Relaxed structures from a DFT study of these cases:
- Ge on Ga's site with added H near the interface of amorphous Al2O3 on amorphous InGa3Zn2O8
- Ge on Ga's site near the interface of amorphous Al2O3 on amorphous InGa3Zn2O8

They can include metastable forms and reference structures, such as a clean host or a free molecule. Learned potentials proposed many of the starting structures, and made any amorphous part.

A periodic cell (Al52Ga29GeIn10O158Zn20, charge +1), relaxed in r2SCAN:
270
Lattice="11 0 0 0 11 0 0 0 25.3497" pbc="T T T"
Ga 8.352 3.897 0.228
O 7.853 9.37 0.23
O 0.269 9.898 0.283
In 2.502 3.898 0.438
Zn 7.541 0.318 0.714
Zn 3.587 0.678 0.68
O 5.601 7.193 0.745
Ga 9.574 9.083 0.931
Ga 5.53 5.224 0.96
Ga 3.428 7.337 0.998
O 5.777 3.182 1.209
O 3.674 5.465 1.161
O 8.939 5.454 1.163
In 10.972 6.182 1.249
O 1.505 7.719 1.194
O 8.971 2.814 1.61
O 2.978 2.287 1.683
Zn 10.917 2.861 1.692
O 3.289 10.104 1.732
O 0.357 0.981 1.758
Zn 1.44 9.696 1.89
O 8.977 10.545 2.144
O 6.266 0.341 2.197
O 0.778 4.454 2.331
O 9.863 7.79 2.336
Ga 6.039 2.09 2.622
O 6.008 5.495 2.797
Zn 8.298 6.404 2.767
O 3.922 7.818 2.779
O 7.255 7.993 3.114
Ga 10.289 0.373 3.151
Zn 8.683 3.693 3.259
Ga 5.617 7.276 3.305
Ga 3.862 9.857 3.447
Ga 2.821 2.002 3.462
In 7.292 10.007 3.485
O 0.379 9.825 3.594
O 4.646 2.538 3.872
O 7.286 2.458 3.939
Zn 4.78 4.57 3.91
O 0.949 6.707 3.881
Ga 10.714 8.065 3.964
O 2.885 0.338 4.147
Ga 1.262 4.803 4.08
O 10.028 1.848 4.279
O 8.735 5.244 4.307
Zn 2.798 7.121 4.317
O 5.421 9.764 4.415
O 1.754 2.932 4.598
O 3.109 5.195 4.683
O 8.67 10.679 4.945
O 2.954 8.894 5.046
O 5.16 7.204 5.147
Zn 1.601 10.316 5.097
Ga 8.328 1.529 5.195
Ga 5.489 2.443 5.564
O 5.919 4.246 5.635
O 10.11 8.044 5.673
O 0.541 4.698 5.841
Zn 10.741 2.895 5.855
Ga 4.619 8.828 5.966
O 6.663 1.14 6.096
In 7.848 4.967 6.215
Zn 4.851 5.849 6.413
O 8.786 2.859 6.495
In 2.473 3.881 6.523
Zn 10.781 6.337 6.605
In 9.18 9.608 6.719
O 0.667 10.34 6.735
O 4.047 2.402 6.752
O 4.549 10.41 7.017
O 7.156 9.182 7.242
Ga 6.326 10.809 7.352
O 1.001 2.463 7.465
O 9.219 5.75 7.485
O 1.379 7.069 7.462
Zn 1.734 0.663 7.602
O 6.363 5.994 7.649
O 3.699 5.07 7.758
O 4.295 8.002 7.795
Ga 0.912 8.768 7.779
O 8.956 0.282 8.097
Ga 4.491 1.916 8.467
In 8.096 2.214 8.479
O 10.181 8.888 8.514
Zn 2.916 6.69 8.644
O 6.166 1.149 8.686
Ga 3.937 9.714 8.707
In 6.285 7.808 8.757
O 3.188 0.727 8.904
Ga 5.526 4.811 8.946
O 2.12 9.434 8.953
O 7.196 3.986 9.088
Ga 0.421 2.709 9.24
Zn 8.868 5.145 9.267
O 9.707 3.232 9.543
O 4.565 3.29 9.684
O 5.561 9.661 9.662
Ga 9.637 10.931 9.819
O 0.28 0.897 9.879
O 1.667 3.932 9.862
Ga 9.592 7.885 9.943
O 5.045 6.265 10.028
O 7.883 7.21 9.966
O 10.306 6.251 10.264
Zn 1.916 10.952 10.27
Zn 6.373 0.232 10.544
O 8.246 1.015 10.561
O 2.545 6.761 10.646
Ga 3.153 3.371 10.833
O 9.77 9.455 11.021
In 0.895 5.429 11.21
O 3.13 9.88 11.302
O 2.536 1.787 11.58
Ge 4.122 6.53 11.6
In 9.162 2.625 11.657
Zn 7.589 6.307 11.713
O 5.419 1.145 11.982
O 3.593 4.765 12.047
O 0.047 3.471 12.074
O 8.213 4.524 12.115
O 5.777 6.98 12.347
Zn 3.753 0.367 12.389
Ga 2.219 8.986 12.57
Ga 1 1.58 12.656
O 10.273 0.993 12.797
O 8.319 7.855 12.918
Ga 9.719 9.094 12.868
O 3.384 7.576 13.046
O 0.542 8.336 13.052
O 0.702 5.614 13.284
Ga 6.231 1.902 13.402
O 1.954 10.82 13.422
Ga 6.583 8.281 13.505
O 8.068 2.138 13.599
O 6.033 3.712 13.663
O 6.466 10.077 13.749
Al 7.86 4.136 13.809
Zn 4.183 4.191 13.768
Al 0.189 4.028 13.865
O 1.361 2.675 14.031
Al 0.69 7.024 14.286
O 9.654 10.009 14.452
Ga 9.438 0.938 14.57
O 9.544 4.038 14.578
O 7.492 5.642 14.767
Al 3.739 7.498 14.919
O 4.204 5.72 15.03
O 5.506 1.392 15.086
O 5.755 7.628 15.095
O 3.367 9.305 15.114
Al 2.014 10.481 15.174
O 2.076 6.809 15.3
O 10.314 7.273 15.319
Al 6.443 10.863 15.302
O 3.316 3.441 15.474
Al 5.888 5.798 15.627
Al 8.756 6.504 15.742
Al 1.489 2.501 15.804
O 0.847 4.287 15.778
Al 2.536 5.119 15.845
O 8.039 0.39 15.888
O 10.542 1.905 15.874
O 2.339 0.965 16.009
Al 9.957 8.995 15.955
O 0.677 9.675 16.04
O 8.284 8.23 16.106
Al 4.805 2.711 16.158
Al 9.818 3.561 16.369
O 5.843 4.137 16.474
O 5.748 9.812 16.513
Al 6.625 8.237 16.745
Al 4.091 9.37 16.772
O 9.016 5.18 16.922
O 8.134 2.869 16.953
O 4.056 7.644 16.99
O 6.725 6.392 17.169
Al 7.356 4.414 17.375
Al 8.018 1.205 17.469
O 2.624 5.286 17.592
O 2.919 10.217 17.639
O 4.376 1.954 17.652
O 1.616 2.582 17.741
Al 1.17 9.635 17.781
Al 2.75 1.045 17.918
Al 2.899 6.961 18.141
O 10.255 9.132 18.107
O 10.399 3.485 18.175
O 1.458 7.965 18.223
O 6.596 0.617 18.331
Al 1.267 4.337 18.372
O 9.429 0.827 18.469
Al 10.986 1.815 18.526
O 6.91 8.55 18.473
O 0.965 0.237 18.571
O 0.197 5.739 18.585
Al 7.318 6.844 18.938
Al 9.537 5.069 18.954
Al 10.82 7.445 18.959
O 7.583 4.79 19.086
O 9.066 6.876 19.071
Al 5.207 1.567 19.211
Al 9.527 10.266 19.347
Al 6.443 10.067 19.409
O 4.773 9.363 19.619
O 3.462 0.955 19.664
O 3.524 6.794 19.761
O 6.038 2.914 20.132
O 1.965 4.247 20.077
O 6.024 6.445 20.088
O 0.548 1.921 20.236
O 8.038 10.106 20.229
Al 1.063 0.171 20.475
Al 6.212 4.704 20.536
O 5.77 0.465 20.623
Al 4.968 7.842 20.617
O 2.174 9.756 20.584
O 9.861 4.708 20.674
O 0.256 7.507 20.676
Al 3.855 10.487 20.673
Al 3.016 5.503 20.831
O 10.518 10.341 20.769
Al 1.379 3.035 21.259
O 4.443 4.608 21.397
Al 6.642 1.813 21.49
Al 0.113 5.837 21.544
Al 1.797 8.163 21.534
O 6.318 8.618 21.566
O 1.87 6.259 21.93
O 3.664 8.198 21.875
Al 7.685 9.582 21.892
O 8.324 2.35 21.972
O 7.258 4.886 22.034
Al 8.943 4.215 22.146
O 1.083 0.425 22.27
O 2.76 2.455 22.261
O 0.483 3.989 22.401
O 3.986 10.931 22.485
Al 10.7 10.19 22.592
Al 4.201 3.4 22.676
O 9.172 9.063 22.718
O 7.175 0.113 22.844
O 5.692 2.462 22.849
O 9.845 6.04 22.771
O 0.893 8.842 23.037
Al 2.556 0.827 23.05
O 5.067 6.392 23.44
Al 8.519 1.371 23.467
Al 6.641 5.769 23.451
Al 4.274 7.912 23.479
Al 5.447 10.806 23.528
Al 9.309 7.48 23.555
O 10.018 0.482 23.878
O 9.309 3.763 23.944
O 7.638 7.119 24.045
Al 0.075 3.971 24.079
O 5.452 9.141 24.136
O 4.092 3.49 24.437
O 2.948 8.022 24.637
O 2.144 0.551 24.704
Al 5.747 2.595 24.775
O 6.684 4.582 24.833
Al 1.119 8.393 24.782
O 5.164 0.863 24.909
O 7.572 1.917 24.874
O 0.959 5.17 25.005
O 10.329 7.704 24.995
O 0.551 2.599 25.089
Al 6.637 8.198 25.075
Al 0.435 0.753 25.235

A periodic cell (Al52Ga29GeIn10O158Zn20, charge +1), relaxed in r2SCAN:
270
Lattice="11 0 0 0 11 0 0 0 25.3497" pbc="T T T"
Ga 8.359 3.893 0.225
O 7.851 9.376 0.228
O 0.273 9.901 0.279
In 2.514 3.901 0.426
Zn 7.534 0.327 0.716
Zn 3.594 0.682 0.681
O 5.611 7.192 0.75
Ga 9.574 9.093 0.919
Ga 5.539 5.233 0.967
Ga 3.426 7.335 1.009
O 5.779 3.196 1.211
O 3.679 5.464 1.169
O 8.932 5.453 1.168
In 10.966 6.187 1.244
O 1.504 7.722 1.201
O 8.977 2.813 1.611
O 2.978 2.295 1.683
Zn 10.927 2.87 1.683
O 3.28 10.11 1.734
O 0.355 0.987 1.755
Zn 1.43 9.703 1.896
O 8.966 10.553 2.139
O 6.261 0.37 2.203
O 0.761 4.469 2.339
O 9.849 7.798 2.32
Ga 6.026 2.116 2.633
O 5.992 5.509 2.817
Zn 8.286 6.416 2.76
O 3.911 7.818 2.791
Ga 10.275 0.388 3.142
O 7.244 7.998 3.137
Zn 8.691 3.702 3.251
Ga 5.603 7.289 3.338
Ga 2.804 2.022 3.463
Ga 3.835 9.876 3.454
In 7.269 10.016 3.473
O 0.361 9.839 3.596
O 4.628 2.568 3.878
Zn 4.736 4.601 3.909
O 0.919 6.723 3.897
O 7.263 2.502 3.955
Ga 10.684 8.084 3.953
O 2.855 0.358 4.145
Ga 1.234 4.819 4.09
O 10.002 1.858 4.279
O 8.731 5.253 4.303
Zn 2.764 7.146 4.322
O 5.397 9.777 4.409
O 1.736 2.955 4.595
O 3.081 5.222 4.711
O 8.623 10.704 4.937
O 2.921 8.92 5.045
Zn 1.575 10.358 5.119
Ga 8.3 1.55 5.199
O 5.142 7.231 5.181
Ga 5.473 2.49 5.571
O 10.011 8.027 5.633
O 5.885 4.301 5.651
Zn 10.721 2.889 5.849
O 0.499 4.702 5.846
Ga 4.583 8.858 5.972
O 6.637 1.185 6.115
In 7.814 4.977 6.188
Zn 4.787 5.882 6.44
O 8.757 2.88 6.504
In 2.433 3.886 6.538
Zn 10.706 6.345 6.558
In 9.12 9.611 6.689
O 0.534 10.317 6.692
O 4.042 2.466 6.76
O 4.504 10.441 7.003
O 7.082 9.206 7.213
O 1.3 7.066 7.441
Ga 6.276 10.841 7.352
O 0.965 2.462 7.454
O 9.138 5.793 7.485
O 6.268 6.04 7.727
Zn 1.519 0.589 7.754
O 3.628 5.112 7.795
O 4.187 8.041 7.823
Ga 0.83 8.758 7.754
O 8.887 0.278 8.088
Ga 4.436 1.929 8.467
In 8.035 2.213 8.481
O 10.094 8.85 8.469
O 6.115 1.166 8.702
Zn 2.803 6.718 8.685
In 6.19 7.887 8.748
Ga 3.839 9.784 8.691
O 3.139 0.745 8.906
O 1.999 9.544 8.895
Ga 5.426 4.837 8.953
O 7.106 3.99 9.08
Ga 0.374 2.734 9.216
Zn 8.761 5.093 9.217
O 9.657 3.235 9.536
O 0.255 0.89 9.75
O 4.5 3.309 9.686
O 5.457 9.707 9.654
Ga 9.599 10.944 9.798
O 1.603 3.972 9.852
Ga 9.458 7.931 9.91
O 7.716 7.43 10.05
O 4.824 6.297 10.088
Zn 1.911 0.045 10.374
O 9.947 6.232 10.412
Zn 6.304 0.232 10.561
O 8.207 1.005 10.566
O 2.011 6.901 10.583
Ga 3.077 3.367 10.827
O 9.817 9.478 10.992
In 0.643 5.381 11.184
O 2.996 9.779 11.305
O 2.482 1.769 11.521
In 9.164 2.571 11.684
Zn 7.958 6.283 11.707
Ge 4.525 6.321 11.824
Ga 2.171 8.265 11.826
O 5.327 1 12.061
O 10.997 3.512 12.079
O 8.207 4.431 12.136
O 3.666 4.709 12.063
Zn 3.686 0.144 12.517
O 6.101 6.763 12.466
O 10.302 1.018 12.806
Ga 1.072 1.534 12.768
Ga 9.874 9.115 12.839
O 3.563 7.422 12.878
O 8.523 7.811 12.951
O 0.655 8.321 12.978
O 0.656 5.642 13.278
Ga 6.209 1.833 13.402
O 1.976 0.036 13.469
O 8.051 2.083 13.621
Ga 6.808 8.207 13.584
O 6.011 3.646 13.664
Zn 4.139 4.062 13.814
Al 7.846 4.073 13.828
O 6.604 10.001 13.77
Al 0.179 4.053 13.867
O 1.414 2.776 14.02
Al 0.722 7.06 14.264
O 9.727 9.995 14.441
Ga 9.468 0.917 14.576
O 9.547 4.011 14.592
O 7.521 5.598 14.781
Al 3.797 7.489 14.857
O 4.24 5.687 14.994
O 5.547 1.334 15.115
O 5.794 7.594 15.078
O 3.426 9.293 15.05
Al 2.048 10.462 15.11
O 2.14 6.805 15.215
O 10.371 7.268 15.338
Al 6.516 10.819 15.307
O 3.342 3.413 15.52
Al 5.91 5.765 15.627
Al 8.812 6.469 15.723
Al 1.525 2.494 15.802
O 0.867 4.297 15.814
Al 2.56 5.125 15.839
O 8.104 0.349 15.911
O 10.588 1.898 15.858
O 2.351 0.936 16.025
Al 9.994 8.984 15.964
O 0.734 9.64 16.015
O 8.3 8.194 16.064
Al 4.847 2.669 16.174
Al 9.852 3.545 16.376
O 5.874 4.105 16.474
O 5.791 9.78 16.506
Al 6.648 8.2 16.748
Al 4.121 9.36 16.714
O 9.047 5.167 16.929
O 8.165 2.852 16.953
O 4.088 7.635 16.961
O 6.734 6.364 17.177
Al 7.385 4.4 17.375
Al 8.054 1.19 17.478
O 2.655 5.3 17.582
O 2.975 10.188 17.634
O 4.404 1.931 17.665
O 1.646 2.571 17.744
Al 1.222 9.623 17.751
Al 2.777 1.018 17.909
Al 2.944 6.969 18.137
O 10.273 9.121 18.07
O 10.424 3.467 18.179
O 1.487 7.956 18.215
O 6.626 0.602 18.329
Al 1.298 4.331 18.351
O 9.466 0.814 18.474
Al 0.026 1.802 18.524
O 6.948 8.531 18.468
O 1.005 0.216 18.561
O 0.224 5.726 18.58
Al 7.346 6.825 18.94
Al 10.851 7.433 18.945
Al 9.566 5.056 18.95
O 7.609 4.776 19.088
O 9.095 6.865 19.066
Al 5.229 1.549 19.219
Al 9.554 10.244 19.336
Al 6.474 10.054 19.394
O 4.816 9.345 19.64
O 3.485 0.932 19.668
O 3.556 6.79 19.76
O 6.057 2.904 20.134
O 1.988 4.239 20.065
O 6.053 6.434 20.092
O 0.579 1.901 20.233
O 8.063 10.085 20.225
Al 1.095 0.151 20.466
Al 6.233 4.694 20.536
O 5.803 0.454 20.625
Al 5.002 7.828 20.635
O 2.204 9.737 20.584
O 9.881 4.7 20.673
O 0.28 7.499 20.666
Al 3.882 10.468 20.677
Al 3.036 5.496 20.821
O 10.549 10.319 20.756
Al 1.4 3.029 21.249
O 4.462 4.603 21.394
Al 6.661 1.807 21.493
Al 0.132 5.832 21.537
Al 1.82 8.151 21.532
O 6.348 8.589 21.598
O 1.89 6.249 21.923
O 3.685 8.187 21.882
Al 7.704 9.576 21.893
O 8.341 2.345 21.974
O 7.275 4.88 22.036
Al 8.959 4.209 22.144
O 1.104 0.407 22.264
O 2.778 2.446 22.255
O 0.504 3.981 22.397
O 4.007 10.925 22.488
Al 10.722 10.181 22.583
Al 4.216 3.394 22.67
O 9.193 9.061 22.718
O 5.707 2.457 22.85
O 9.867 6.037 22.767
O 7.192 0.106 22.851
Al 2.573 0.82 23.046
O 0.909 8.83 23.036
Al 8.533 1.365 23.469
Al 6.655 5.766 23.451
O 5.08 6.387 23.452
Al 9.323 7.476 23.549
Al 4.284 7.906 23.49
Al 5.463 10.803 23.536
O 10.036 0.482 23.872
O 9.324 3.767 23.943
O 7.655 7.114 24.049
Al 0.089 3.974 24.073
O 5.455 9.14 24.147
O 4.102 3.489 24.431
O 2.955 8.015 24.646
O 2.155 0.554 24.701
Al 5.759 2.603 24.774
O 6.692 4.579 24.833
Al 1.127 8.391 24.784
O 5.179 0.865 24.915
O 7.584 1.922 24.873
O 0.966 5.173 25.006
O 10.337 7.705 24.992
O 0.564 2.603 25.087
Al 6.645 8.193 25.074
Al 0.445 0.756 25.229

A periodic cell (Al52Ga29GeIn10O158Zn20, charge +1), relaxed in r2SCAN:
270
Lattice="11 0 0 0 11 0 0 0 25.3497" pbc="T T T"
Ga 8.352 3.893 0.228
O 7.854 9.371 0.234
O 0.27 9.902 0.286
In 2.505 3.902 0.431
Zn 7.544 0.321 0.708
Zn 3.588 0.682 0.676
O 5.612 7.196 0.762
Ga 9.576 9.086 0.93
Ga 5.534 5.229 0.956
Ga 3.422 7.338 1.001
O 5.778 3.184 1.208
O 3.676 5.468 1.164
O 8.938 5.451 1.164
In 10.968 6.185 1.24
O 1.502 7.723 1.198
O 8.966 2.81 1.615
O 2.977 2.292 1.68
Zn 10.914 2.868 1.69
O 3.282 10.112 1.733
O 0.357 0.986 1.762
Zn 1.434 9.703 1.898
O 8.978 10.548 2.145
O 6.266 0.346 2.187
O 0.769 4.463 2.331
O 9.862 7.792 2.335
Ga 6.033 2.09 2.619
O 6.005 5.493 2.798
Zn 8.3 6.404 2.766
O 3.92 7.825 2.779
O 7.258 7.991 3.129
Ga 10.288 0.378 3.153
Zn 8.674 3.683 3.263
Ga 5.616 7.277 3.296
Ga 3.85 9.869 3.448
Ga 2.809 2.005 3.457
In 7.286 10.008 3.47
O 0.376 9.832 3.608
O 4.638 2.539 3.867
Zn 4.763 4.568 3.892
O 0.953 6.718 3.889
O 7.268 2.452 3.955
Ga 10.713 8.07 3.963
O 2.864 0.344 4.147
Ga 1.256 4.816 4.077
O 10.014 1.847 4.29
O 8.73 5.237 4.306
Zn 2.801 7.133 4.314
O 5.414 9.784 4.406
O 1.744 2.945 4.587
O 3.107 5.204 4.687
O 8.649 10.678 4.943
O 5.159 7.22 5.146
O 2.949 8.904 5.05
Zn 1.599 10.33 5.129
Ga 8.319 1.526 5.211
Ga 5.495 2.45 5.555
O 5.907 4.261 5.628
O 10.084 8.02 5.664
O 0.531 4.708 5.837
Zn 10.718 2.914 5.851
Ga 4.623 8.848 5.957
O 6.664 1.16 6.133
In 7.827 4.971 6.204
Zn 4.825 5.852 6.39
O 8.771 2.871 6.504
In 2.459 3.862 6.512
Zn 10.754 6.33 6.603
O 4.052 2.42 6.738
In 9.15 9.587 6.697
O 0.609 10.299 6.736
O 4.554 10.421 7.014
O 7.123 9.167 7.231
Ga 6.33 10.812 7.375
O 0.972 2.485 7.46
O 9.177 5.765 7.486
O 1.322 7.043 7.544
Zn 1.537 0.633 7.733
O 3.672 5.073 7.749
O 6.307 6.004 7.669
O 4.246 8.023 7.79
Ga 0.87 8.754 7.814
O 8.874 0.271 8.072
Ga 4.447 1.887 8.444
In 8.048 2.216 8.486
O 10.124 8.894 8.511
Zn 2.92 6.705 8.637
O 6.127 1.141 8.713
In 6.232 7.827 8.747
Ga 3.882 9.747 8.689
O 3.144 0.7 8.883
Ga 5.454 4.797 8.919
O 2.068 9.425 8.998
O 7.136 3.989 9.085
Ga 0.381 2.742 9.228
Zn 8.8 5.143 9.253
O 9.666 3.24 9.545
O 0.267 0.871 9.725
O 4.509 3.269 9.66
O 5.501 9.658 9.666
Ga 9.602 10.925 9.78
O 1.634 3.965 9.856
Ga 9.518 7.9 9.933
O 4.863 6.257 9.997
O 7.814 7.225 9.966
O 10.213 6.262 10.286
Zn 1.926 0.02 10.357
Zn 6.307 0.228 10.572
O 8.219 1.006 10.554
Ga 3.105 3.327 10.821
O 2.422 6.862 10.796
O 9.755 9.464 11.006
In 0.768 5.373 11.223
O 3.033 9.818 11.358
O 2.465 1.749 11.52
In 9.152 2.598 11.671
Zn 7.693 6.279 11.719
Ge 4.221 6.42 11.676
O 5.314 1.05 12.038
O 3.599 4.708 12.037
Ga 2.178 8.375 11.981
O 10.988 3.532 12.078
O 8.189 4.478 12.12
O 5.871 6.891 12.334
Zn 3.681 0.206 12.553
O 10.275 1.037 12.8
Ga 1.049 1.525 12.769
Ga 9.763 9.083 12.847
O 8.371 7.826 12.911
O 3.476 7.464 13.023
O 0.581 8.303 12.969
O 0.713 5.632 13.301
Ga 6.186 1.871 13.394
O 1.949 0.028 13.483
Ga 6.634 8.237 13.509
O 8.03 2.115 13.6
O 5.995 3.682 13.654
O 6.508 10.035 13.747
Zn 4.137 4.145 13.796
Al 7.831 4.1 13.815
Al 0.165 4.053 13.866
O 1.384 2.766 14.023
Al 0.707 7.058 14.282
O 9.682 9.999 14.428
Ga 9.438 0.933 14.565
O 9.527 4.034 14.579
O 7.483 5.622 14.761
Al 3.751 7.505 14.908
O 4.197 5.704 15.035
O 5.511 1.363 15.099
O 5.758 7.609 15.078
O 3.389 9.315 15.094
Al 2.018 10.477 15.135
O 2.088 6.825 15.292
O 10.319 7.281 15.298
Al 6.466 10.84 15.293
O 3.311 3.43 15.506
Al 5.881 5.781 15.628
Al 8.765 6.49 15.717
Al 1.5 2.504 15.804
O 0.833 4.296 15.818
O 8.062 0.369 15.887
O 10.554 1.907 15.851
Al 2.529 5.129 15.855
O 2.325 0.951 16.037
Al 9.96 8.995 15.952
O 0.691 9.658 16.023
O 8.281 8.215 16.084
Al 4.811 2.691 16.168
Al 9.834 3.563 16.369
O 5.851 4.119 16.471
O 5.763 9.8 16.505
Al 6.623 8.22 16.74
Al 4.095 9.38 16.747
O 8.145 2.863 16.944
O 9.019 5.182 16.915
O 4.068 7.652 16.981
O 6.716 6.38 17.168
Al 7.364 4.408 17.369
Al 8.028 1.201 17.464
O 2.631 5.299 17.598
O 4.378 1.946 17.662
O 2.938 10.204 17.656
O 1.616 2.583 17.751
Al 1.185 9.633 17.764
Al 2.749 1.035 17.918
Al 2.914 6.974 18.141
O 10.253 9.129 18.089
O 10.394 3.479 18.18
O 1.462 7.965 18.221
O 6.604 0.616 18.324
Al 1.271 4.339 18.364
O 9.436 0.823 18.467
Al 10.995 1.815 18.531
O 6.918 8.544 18.464
O 0.971 0.229 18.57
O 0.198 5.736 18.584
Al 7.322 6.84 18.933
Al 9.54 5.066 18.954
Al 10.825 7.443 18.953
O 7.588 4.785 19.081
O 9.07 6.874 19.071
Al 5.209 1.564 19.216
Al 9.533 10.258 19.341
Al 6.453 10.069 19.392
O 4.793 9.36 19.638
O 3.465 0.95 19.672
O 3.532 6.8 19.763
O 6.039 2.917 20.132
O 1.967 4.248 20.074
O 6.033 6.444 20.087
O 0.553 1.914 20.24
O 8.041 10.091 20.225
Al 1.071 0.163 20.472
Al 6.216 4.705 20.534
O 5.785 0.467 20.622
Al 4.981 7.839 20.629
O 2.182 9.748 20.588
O 9.862 4.709 20.675
O 0.26 7.507 20.673
Al 3.86 10.482 20.675
Al 3.019 5.505 20.826
O 10.524 10.334 20.764
Al 1.384 3.034 21.255
O 4.446 4.613 21.399
Al 6.646 1.818 21.488
Al 0.116 5.838 21.54
Al 1.803 8.159 21.534
O 6.326 8.595 21.599
O 1.873 6.257 21.928
O 3.67 8.192 21.882
Al 7.688 9.576 21.892
O 8.327 2.35 21.972
O 7.261 4.887 22.034
Al 8.946 4.215 22.146
O 1.087 0.418 22.268
O 2.764 2.454 22.26
O 0.486 3.985 22.4
O 3.993 10.929 22.486
Al 10.705 10.187 22.588
Al 4.204 3.402 22.673
O 9.177 9.063 22.719
O 7.18 0.108 22.848
O 5.696 2.465 22.849
O 9.852 6.04 22.772
Al 2.56 0.826 23.047
O 0.896 8.839 23.038
Al 8.521 1.367 23.464
Al 6.646 5.771 23.452
O 5.07 6.392 23.465
Al 4.278 7.913 23.486
Al 5.452 10.804 23.531
Al 9.313 7.48 23.554
O 10.022 0.482 23.878
O 9.311 3.768 23.945
Al 0.077 3.973 24.076
O 7.645 7.117 24.051
O 5.45 9.143 24.15
O 4.095 3.493 24.435
O 2.95 8.024 24.643
O 2.145 0.556 24.702
Al 5.75 2.599 24.771
O 6.686 4.581 24.833
Al 1.121 8.397 24.784
O 5.167 0.867 24.907
O 7.576 1.92 24.871
O 0.962 5.173 25.002
O 10.331 7.707 24.996
O 0.549 2.603 25.092
Al 6.64 8.197 25.078
Al 0.436 0.757 25.234
